Relaxed surfaces of Ti3B4 (Immm)

Miller indices refer to the conventional cell with roughly a = 3.0 Å, b = 3.3 Å, c = 13.7 Å. A slab's termination, or an adsorbate's site, needn't be the most stable one. Unless it was free, the lattice is the bulk crystal's, which may come from another functional.

A (031) slab (40 B and 30 Ti atoms), relaxed in r2SCAN:
70
Lattice="3.0332 0 0 1.5166 20.6454 0 0 0 25.3808" pbc="T T F"
B 1.517 12.898 7.544
B 3.033 12.173 7.604
Ti 3.033 9.507 7.653
Ti 1.517 6.983 7.916
Ti 3.033 4.471 8.018
B 1.517 1.011 8.369
B 3.033 1.88 8.399
B 3.033 19.893 8.508
Ti 1.517 16.438 8.707
B 1.517 19.041 8.679
Ti 3.033 13.954 8.96
Ti 1.517 11.361 9.127
B 1.517 8.91 9.288
B 3.033 7.99 9.369
B 3.033 6.212 9.501
B 1.517 5.285 9.559
Ti 1.517 2.813 9.736
Ti 3.033 0.255 9.993
Ti 3.033 18.335 10.152
B 3.033 15.872 10.362
B 1.517 14.953 10.454
B 1.517 13.177 10.617
B 3.033 12.259 10.699
Ti 3.033 9.752 10.876
Ti 1.517 7.225 11.049
Ti 3.033 4.703 11.259
B 1.517 1.274 11.534
B 3.033 2.187 11.454
B 1.517 19.231 11.749
B 3.033 20.143 11.677
Ti 1.517 16.725 11.955
Ti 3.033 14.192 12.152
Ti 1.517 11.654 12.37
B 3.033 8.232 12.625
B 1.517 9.147 12.555
B 1.517 5.559 12.826
B 3.033 6.474 12.756
Ti 1.517 3.051 13.011
Ti 3.033 0.513 13.228
Ti 3.033 18.625 13.426
B 3.033 16.119 13.632
B 1.517 15.208 13.704
B 1.517 13.431 13.847
B 3.033 12.518 13.926
Ti 3.033 10.002 14.122
Ti 1.517 7.48 14.332
Ti 3.033 4.953 14.505
B 3.033 2.447 14.681
B 1.517 1.528 14.764
B 3.033 20.397 14.927
B 1.517 19.479 15.018
Ti 1.517 17.015 15.229
Ti 3.033 14.45 15.388
Ti 1.517 11.892 15.645
B 1.517 9.42 15.821
B 3.033 8.493 15.88
B 3.033 6.715 16.012
B 1.517 5.795 16.093
Ti 1.517 3.344 16.254
Ti 3.033 0.751 16.421
B 3.033 16.31 16.702
Ti 3.033 18.912 16.674
B 1.517 15.458 16.873
B 3.033 12.825 16.982
B 1.517 13.694 17.012
Ti 3.033 10.234 17.363
Ti 1.517 7.722 17.464
Ti 3.033 5.198 17.728
B 1.517 1.807 17.837
B 3.033 2.532 17.777

A (035) slab (44 B and 33 Ti atoms), relaxed in r2SCAN with the first 33 atoms held:
77
Lattice="3.0332 0 0 1.5166 22.1325 0 0 0 26.9717" pbc="T T F"
Ti 3.033 20.967 11.313
Ti 3.033 16.352 11.387
B 1.517 7.094 11.547
Ti 3.033 11.737 11.462
B 1.517 2.617 11.567
B 1.517 0.976 12.217
B 3.033 18.631 12.236
Ti 1.517 13.989 12.322
Ti 1.517 9.374 12.397
Ti 1.517 4.758 12.471
B 3.033 0.116 12.557
B 1.517 17.771 12.577
B 1.517 11.653 13.246
B 1.517 16.13 13.226
Ti 3.033 7.011 13.331
Ti 3.033 2.395 13.406
Ti 1.517 19.912 13.48
B 3.033 10.793 13.586
B 3.033 15.27 13.566
B 3.033 9.152 14.235
Ti 1.517 0.032 14.34
B 3.033 4.675 14.255
Ti 3.033 17.549 14.415
Ti 3.033 12.934 14.49
B 1.517 3.815 14.595
B 1.517 8.292 14.575
B 1.517 2.173 15.244
Ti 1.517 15.186 15.35
B 3.033 19.829 15.264
Ti 1.517 10.571 15.424
Ti 1.517 5.956 15.499
B 3.033 1.313 15.585
B 1.517 18.969 15.604
Ti 1.517 22.119 7.529
B 3.033 2.191 8.343
Ti 3.033 19.793 8.304
B 1.517 1.444 8.497
Ti 3.033 15.147 8.522
B 3.033 21.9 9.201
Ti 1.517 12.826 9.327
B 3.033 17.4 9.269
Ti 1.517 3.541 9.386
Ti 1.517 8.182 9.532
B 1.517 16.599 9.479
B 1.517 21.029 9.526
B 1.517 14.939 10.209
Ti 3.033 5.832 10.342
B 1.517 10.432 10.283
Ti 3.033 1.173 10.42
Ti 1.517 18.715 10.425
B 3.033 9.628 10.494
B 3.033 14.064 10.536
B 3.033 3.473 11.192
B 3.033 7.973 11.222
B 1.517 12.85 16.284
B 1.517 17.321 16.256
Ti 3.033 3.61 16.404
Ti 3.033 8.214 16.4
Ti 1.517 21.11 16.516
B 3.033 11.984 16.615
B 3.033 16.469 16.603
B 3.033 10.338 17.211
B 3.033 5.879 17.316
Ti 1.517 1.248 17.407
B 1.517 9.51 17.422
Ti 3.033 18.781 17.381
Ti 3.033 14.095 17.497
B 1.517 5.023 17.63
B 1.517 3.371 18.21
B 3.033 21.051 18.327
B 3.033 2.552 18.421
Ti 1.517 7.131 18.39
Ti 1.517 16.443 18.417
B 1.517 20.19 18.643
B 1.517 18.533 19.195
Ti 3.033 0.17 19.395
B 3.033 17.757 19.367

A (134) slab (44 B and 33 Ti atoms), relaxed in r2SCAN with the first 33 atoms held:
77
Lattice="7.2122 0 0 -1.1785 9.5925 0 0 0 26.2168" pbc="T T F"
Ti 3.103 2.706 11.032
B 4.41 6.297 11.016
B 3.212 7.588 11.241
Ti 5.839 1.603 11.268
B 0.076 5.211 11.294
Ti 1.363 0.501 11.503
B 6.09 6.503 11.52
Ti 2.465 5.505 12.011
B 3.773 9.095 11.995
B 3.753 0.794 12.221
Ti 5.201 4.402 12.247
B -0.562 8.01 12.273
Ti 0.725 3.3 12.483
B 5.452 9.302 12.499
B 4.313 2.302 12.974
Ti 1.828 8.304 12.99
B 3.115 3.593 13.2
Ti 4.564 7.201 13.226
B -0.021 1.217 13.253
B 5.992 2.508 13.478
Ti 0.088 6.099 13.462
Ti 2.368 1.51 13.97
B 3.675 5.101 13.954
Ti 5.104 0.408 14.206
B 6.553 4.016 14.232
B 2.477 6.392 14.179
Ti -0.55 8.898 14.442
B 5.355 5.307 14.458
Ti 1.73 4.309 14.949
B 3.038 7.9 14.933
Ti 4.466 3.207 15.185
B 5.915 6.815 15.211
B 1.839 9.191 15.159
Ti -1.169 9.537 7.558
Ti 1.525 8.457 7.7
B 5.13 7.489 8.214
B 0.875 6.433 8.448
B 4.008 8.722 8.382
Ti 2.077 1.602 8.544
Ti 6.595 2.702 8.454
B -0.4 7.64 8.516
B 5.639 0.704 8.984
Ti 3.2 6.735 9.08
B 4.522 1.983 9.341
Ti 5.933 5.649 9.376
B 0.171 9.192 9.356
Ti 1.432 4.532 9.542
B 0.153 0.891 9.581
B 5.013 3.508 9.957
Ti 2.545 9.51 10.033
B 3.855 4.806 10.238
B 0.729 2.423 10.284
Ti 5.31 8.407 10.336
B 6.718 3.712 10.509
Ti 0.823 7.304 10.551
Ti -0.015 2.113 15.449
B 4.716 8.107 15.424
Ti 1.09 7.092 15.883
B 3.584 1.095 15.971
Ti 3.814 5.989 16.116
B 6.44 0.016 16.193
B 2.359 2.38 16.209
B 5.278 1.317 16.429
Ti 6.548 4.895 16.428
Ti 1.653 0.29 16.864
B 2.934 3.892 16.908
B 5.775 2.87 17.036
Ti 3.19 8.757 17.104
B 1.758 5.199 17.183
B 4.631 4.139 17.349
Ti 5.917 7.691 17.366
Ti 0.957 3.203 17.802
B 2.303 6.775 17.843
B 5.119 5.714 17.988
B 1.031 7.973 17.972
B 3.999 6.959 18.185
Ti 0.36 6.017 18.698

A (035) slab (44 B and 33 Ti atoms), relaxed in r2SCAN:
77
Lattice="3.0332 0 0 1.5166 22.1325 0 0 0 25.1531" pbc="T T F"
B 1.517 14.969 7.535
Ti 3.033 5.815 7.6
B 1.517 10.345 7.64
Ti 1.517 18.749 7.634
Ti 3.033 1.186 7.694
B 3.033 9.553 7.812
B 3.033 14.314 7.798
B 3.033 3.418 8.424
B 3.033 7.921 8.373
Ti 3.033 11.687 8.476
Ti 3.033 20.952 8.493
Ti 3.033 16.401 8.586
B 1.517 2.632 8.658
B 1.517 7.063 8.689
B 1.517 0.981 9.384
B 3.033 18.64 9.38
Ti 1.517 13.995 9.492
Ti 1.517 4.744 9.593
Ti 1.517 9.327 9.626
B 3.033 0.117 9.71
B 1.517 17.79 9.726
B 1.517 11.64 10.346
B 1.517 16.143 10.396
Ti 3.033 6.993 10.488
Ti 3.033 2.39 10.57
Ti 1.517 19.926 10.626
B 3.033 10.798 10.712
B 3.033 15.288 10.734
B 3.033 4.661 11.406
B 3.033 9.148 11.41
Ti 1.517 0.023 11.506
Ti 3.033 12.933 11.611
Ti 3.033 17.559 11.576
B 1.517 3.806 11.742
B 1.517 8.284 11.744
B 1.517 2.169 12.405
B 3.033 19.827 12.419
Ti 1.517 15.195 12.512
Ti 1.517 5.947 12.642
Ti 1.517 10.571 12.577
B 3.033 1.315 12.734
B 1.517 18.973 12.748
B 1.517 12.858 13.409
B 1.517 17.336 13.411
Ti 3.033 8.21 13.542
Ti 3.033 3.584 13.577
Ti 1.517 21.119 13.647
B 3.033 11.994 13.744
B 3.033 16.481 13.747
B 3.033 5.855 14.419
B 3.033 10.344 14.441
Ti 1.517 1.216 14.527
Ti 3.033 18.752 14.583
Ti 3.033 14.149 14.665
B 1.517 4.999 14.757
B 1.517 9.502 14.807
B 1.517 3.352 15.427
B 3.033 21.025 15.443
Ti 1.517 11.815 15.527
Ti 1.517 16.398 15.56
Ti 1.517 7.147 15.661
B 3.033 2.502 15.773
B 1.517 20.162 15.769
B 1.517 14.079 16.464
B 1.517 18.511 16.495
Ti 3.033 4.742 16.567
Ti 3.033 0.19 16.66
Ti 3.033 9.456 16.677
B 3.033 17.724 16.73
B 3.033 13.221 16.78
B 3.033 11.589 17.341
B 3.033 6.828 17.355
Ti 1.517 2.393 17.519
B 1.517 10.797 17.513
Ti 3.033 19.957 17.459
B 1.517 6.173 17.618
Ti 3.033 15.328 17.553

A (012) slab (28 B and 21 Ti atoms), relaxed in r2SCAN with the first 19 atoms held:
49
Lattice="3.0332 0 0 0 15.1878 0 0 0 25.7707" pbc="T T F"
B 0 3.727 10.987
B 1.517 7.357 11.067
B 1.517 2.892 11.384
Ti 1.517 14.288 11.381
Ti 1.517 9.688 11.762
B 1.517 1.297 12.141
Ti 1.517 5.088 12.144
B 0 0.462 12.537
B 1.517 12.019 12.458
Ti 0 7.392 12.852
B 0 11.184 12.855
Ti 0 2.792 13.233
B 0 9.589 13.612
Ti 0 13.38 13.614
B 0 5.123 13.929
B 1.517 8.753 14.008
Ti 1.517 0.497 14.323
B 1.517 4.288 14.326
Ti 1.517 11.084 14.704
Ti 0 0.013 7.53
B 0 2.262 8.204
B 1.517 1.527 8.408
Ti 1.517 12.926 8.458
Ti 1.517 8.303 8.981
Ti 1.517 3.676 9.16
B 1.517 15.086 9.214
B 1.517 10.598 9.574
B 0 14.24 9.594
B 0 9.812 9.843
Ti 0 6.018 9.949
Ti 0 1.378 10.34
Ti 0 11.988 10.64
B 0 8.212 10.684
B 1.517 2.686 15.086
Ti 1.517 6.485 15.092
B 1.517 13.416 15.411
B 0 1.86 15.49
Ti 0 8.801 15.831
B 0 12.575 15.797
Ti 0 4.215 16.112
B 0 10.971 16.504
Ti 0 14.736 16.539
B 1.517 10.16 16.77
B 0 6.544 16.901
Ti 1.517 1.954 17.299
B 1.517 5.705 17.275
B 1.517 4.089 17.938
Ti 1.517 7.856 17.894
B 0 3.327 18.163

A (013) slab (16 B and 12 Ti atoms), relaxed in r2SCAN:
28
Lattice="3.0332 0 0 1.5166 8.4214 0 0 0 25.0152" pbc="T T F"
Ti 3.033 6.432 7.53
B 1.517 0.288 7.851
B 1.517 8.015 8.098
Ti 3.033 1.902 8.596
B 3.033 4.314 8.87
B 1.517 3.583 9.235
Ti 1.517 5.863 9.682
Ti 3.033 8.247 10.066
B 1.517 2.147 10.343
B 3.033 1.389 10.877
Ti 3.033 3.79 11.202
B 3.033 6.191 11.477
B 1.517 5.435 11.989
Ti 1.517 7.739 12.358
Ti 1.517 1.704 12.658
B 1.517 4.007 13.026
B 3.033 3.252 13.538
Ti 3.033 5.653 13.814
B 3.033 8.053 14.138
B 1.517 7.296 14.672
Ti 3.033 1.196 14.95
Ti 1.517 3.579 15.334
B 1.517 5.86 15.781
B 3.033 5.129 16.145
Ti 3.033 7.54 16.419
B 1.517 1.428 16.917
B 3.033 0.733 17.165
Ti 3.033 3.01 17.486

A (123) slab (64 B and 48 Ti atoms), relaxed in r2SCAN:
112
Lattice="7.2122 0 0 -1.0812 13.7276 0 0 0 25.65" pbc="T T F"
Ti 2.207 5.584 7.546
Ti 1.648 12.515 7.527
Ti 6.14 13.604 7.528
B 5.242 11.524 7.907
B 1.503 3.566 7.994
B 5.77 4.615 7.952
B 0.992 10.437 8.009
B -0.285 11.623 8.234
B 0.25 4.756 8.302
B 4.638 5.814 8.292
B 4.114 12.718 8.254
Ti 3.858 3.761 8.65
Ti 3.306 10.647 8.669
Ti 2.072 1.493 8.776
Ti 6.586 2.662 8.778
Ti 1.534 8.392 8.809
Ti 6.02 9.529 8.791
B 5.654 0.462 9.048
B 5.124 7.297 9.113
B 0.825 6.214 9.172
B 0.294 13.061 9.268
B 4.5 1.703 9.528
B 3.97 8.566 9.524
B -0.396 7.463 9.595
B 0.153 0.585 9.652
Ti 3.204 6.384 9.978
Ti 2.66 13.241 10.002
Ti 5.949 5.263 10.142
Ti 5.415 12.13 10.144
Ti 1.462 4.148 10.198
Ti 0.92 11.009 10.199
B 5.051 3.073 10.516
B 4.511 9.943 10.517
B 0.713 1.967 10.623
B 0.163 8.826 10.619
B 3.858 4.323 10.916
B 3.312 11.187 10.921
B 6.729 3.207 11.049
B 6.188 10.075 11.047
Ti 3.115 2.139 11.348
Ti 5.836 1.029 11.444
Ti 5.297 7.888 11.448
Ti 2.569 9 11.351
Ti 0.818 6.768 11.508
Ti 0.289 13.631 11.548
B 4.409 5.713 11.879
B 3.869 12.577 11.882
B 0.077 4.597 12.008
B -0.463 11.458 12.024
B 3.753 0.09 12.284
B 3.203 6.951 12.283
B 6.09 5.841 12.419
B 5.549 12.705 12.423
Ti 2.46 4.786 12.745
Ti 5.198 3.653 12.824
Ti 4.664 10.528 12.826
Ti 1.919 11.658 12.755
Ti 0.731 2.523 12.895
Ti 0.19 9.395 12.905
B 4.313 1.476 13.227
B 3.772 8.34 13.231
B -0.022 0.364 13.366
B -0.553 7.23 13.367
B 3.113 2.723 13.626
B 2.573 9.584 13.642
B 5.993 1.604 13.768
B 5.453 8.468 13.771
Ti 2.361 0.55 14.102
Ti 1.832 7.413 14.142
Ti 4.565 6.293 14.202
Ti 4.026 13.152 14.206
Ti 0.081 5.181 14.299
Ti -0.465 12.042 14.302
B 3.674 4.106 14.603
B 3.133 10.974 14.601
B 6.551 2.994 14.729
B 6.005 9.858 14.734
B 2.487 5.355 15.031
B 1.937 12.214 15.027
B 5.352 4.238 15.133
B 4.811 11.108 15.134
Ti 4.447 2.051 15.506
Ti 1.73 3.172 15.451
Ti 3.913 8.918 15.508
Ti 1.188 10.033 15.452
Ti -0.01 0.94 15.648
Ti -0.554 7.797 15.672
B 2.497 13.596 15.998
B 5.892 5.615 16.126
B 3.046 6.718 16.055
B 5.362 12.478 16.122
B 2.356 1.12 16.382
B 4.738 6.884 16.537
B 1.825 7.967 16.478
B 4.208 13.719 16.602
Ti 1.116 5.789 16.841
Ti 3.842 4.652 16.859
Ti 3.276 11.519 16.872
Ti 0.578 12.688 16.874
Ti 6.557 3.534 16.981
Ti 6.004 10.42 17
B 2.4 9.425 17.348
B 5.748 1.463 17.396
B 2.935 2.558 17.416
B 5.224 8.367 17.358
B 1.658 3.744 17.641
B 4.621 2.657 17.743
B 4.092 9.566 17.698
B 1.147 10.615 17.656
Ti 3.722 0.577 18.122
Ti 1.002 1.666 18.123
Ti 0.443 8.597 18.104

A (123) slab (32 B and 24 Ti atoms), relaxed in r2SCAN with the first 21 atoms held:
56
Lattice="6.885 0 0 0.5663 7.1899 0 0 0 25.5739" pbc="T T F"
B 2.876 4.177 10.915
B 4.212 6.959 11.036
Ti 4.982 3.263 11.38
Ti 0.204 1.351 11.532
Ti 6.319 5.902 11.456
B 1.54 4.845 11.876
B 2.31 0.437 11.997
B 7.089 3.748 12.284
B 1.54 6.53 12.405
Ti 2.31 2.833 12.749
Ti 3.646 5.473 12.825
Ti 4.416 0.922 12.901
B 5.752 4.416 13.245
B 6.522 0.007 13.366
B 4.416 3.319 13.653
B 5.752 6.1 13.774
Ti 6.522 2.404 14.118
Ti 0.974 5.043 14.194
Ti 1.744 0.493 14.27
B 3.08 3.987 14.614
B 4.416 6.768 14.735
Ti 1.404 2.632 7.525
Ti 0.675 7.187 7.524
B 2.686 6.136 7.9
B 3.442 1.807 7.985
B 2.152 0.631 8.216
B 1.408 5.102 8.246
Ti 3.411 4.132 8.648
Ti 5.54 2.184 8.772
Ti 4.757 6.762 8.792
B 6.862 5.669 9.047
B 0.768 1.316 9.257
B 5.531 4.609 9.525
B 6.313 0.195 9.651
Ti 0.774 3.688 9.995
Ti 2.098 6.35 10.134
Ti 2.87 1.779 10.183
B 4.214 5.27 10.517
B 4.981 0.858 10.622
B 1.743 2.897 15.028
B 3.076 5.671 15.132
Ti 3.864 1.969 15.445
Ti 5.19 4.605 15.51
Ti 5.956 0.06 15.665
B 0.43 3.564 16.047
B 1.743 6.32 16.11
B 5.972 2.449 16.472
B 7.28 5.265 16.527
Ti 1.191 1.565 16.827
Ti 2.558 4.182 16.884
Ti 3.855 6.81 16.978
B 4.56 3.143 17.335
B 5.838 5.874 17.348
B 3.277 1.987 17.639
B 4.554 4.847 17.693
Ti 5.221 1.124 18.092
